Relaxed surfaces of La4GeN3 (P21/m)

Miller indices refer to the conventional cell with roughly a = 6.4 Å, b = 3.8 Å, c = 13.8 Å, beta = 91.3°. A slab's termination, or an adsorbate's site, needn't be the most stable one. Unless it was free, the lattice is the bulk crystal's, which may come from another functional.

A (101) slab (4 Ge, 16 La and 12 N atoms), relaxed in RPBE:
32
Lattice="3.8404 0 0 0 15.5699 0 0 0 26.3548" pbc="T T F"
La 0.96 1.702 7.936
N 2.88 3.096 8.582
La 0.96 5.173 8.83
N 2.88 6.804 9.126
La 0.96 8.742 9.228
Ge 2.88 14.977 9.196
N 2.88 10.62 9.518
La 0.96 12.336 9.571
Ge 0.96 0.27 10.681
La 2.88 2.812 10.967
N 0.96 4.605 11.243
La 2.88 6.617 11.559
N 0.96 8.476 11.607
La 2.88 10.281 11.949
N 0.96 12.296 12.055
La 2.88 13.914 12.409
La 0.96 4.529 13.945
N 2.88 6.147 14.3
La 0.96 8.161 14.406
N 2.88 9.966 14.748
La 0.96 11.826 14.795
N 2.88 13.837 15.112
La 0.96 0.061 15.388
Ge 2.88 2.603 15.674
La 2.88 6.107 16.784
N 0.96 7.822 16.837
La 2.88 9.7 17.127
Ge 0.96 3.465 17.159
N 0.96 11.639 17.229
La 2.88 13.27 17.525
N 0.96 15.347 17.772
La 2.88 1.171 18.419

A (101) slab with N added as an adsorbate (8 Ge, 32 La and 25 N atoms), relaxed in RPBE with the first 42 atoms held:
65
Lattice="7.6809 0 0 0 15.5699 0 0 0 26.3548" pbc="T T F"
La 0.96 1.702 6.686
La 4.801 1.702 6.686
N 2.88 3.096 7.332
N 6.721 3.096 7.332
La 0.96 5.173 7.58
La 4.801 5.173 7.58
N 2.88 6.804 7.876
N 6.721 6.804 7.876
Ge 2.88 14.977 7.946
Ge 6.721 14.977 7.946
La 0.96 8.742 7.978
La 4.801 8.742 7.978
N 2.88 10.62 8.268
N 6.721 10.62 8.268
La 0.96 12.336 8.321
La 4.801 12.336 8.321
Ge 0.96 0.27 9.431
Ge 4.801 0.27 9.431
La 2.88 2.812 9.717
La 6.721 2.812 9.717
N 0.96 4.605 9.993
N 4.801 4.605 9.993
La 2.88 6.617 10.309
La 6.721 6.617 10.309
N 0.96 8.476 10.357
N 4.801 8.476 10.357
La 2.88 10.281 10.699
La 6.721 10.281 10.699
N 0.96 12.296 10.805
N 4.801 12.296 10.805
La 2.88 13.914 11.159
La 6.721 13.914 11.159
La 0.96 4.529 12.695
La 4.801 4.529 12.695
N 2.88 6.147 13.05
N 6.721 6.147 13.05
La 0.96 8.161 13.156
La 4.801 8.161 13.156
N 2.88 9.966 13.498
N 6.721 9.966 13.498
La 0.96 11.826 13.545
La 4.801 11.826 13.545
N 2.9 13.857 13.758
N 6.701 13.857 13.758
La 0.96 0.08 14.05
La 4.801 0.035 14.131
Ge 2.901 2.594 14.426
Ge 6.701 2.594 14.426
La 2.876 6.121 15.543
La 6.725 6.121 15.543
N 0.96 7.774 15.584
N 4.801 7.827 15.586
Ge 0.96 3.454 15.873
Ge 4.801 3.486 15.924
La 2.898 9.723 15.882
La 6.703 9.723 15.882
N 0.96 11.626 15.955
N 4.801 11.578 15.968
La 2.827 13.299 16.306
La 6.774 13.299 16.306
N 0.96 15.213 16.273
N 4.801 15.336 16.511
La 2.854 1.133 17.153
La 6.747 1.133 17.153
N 0.96 14.974 17.634
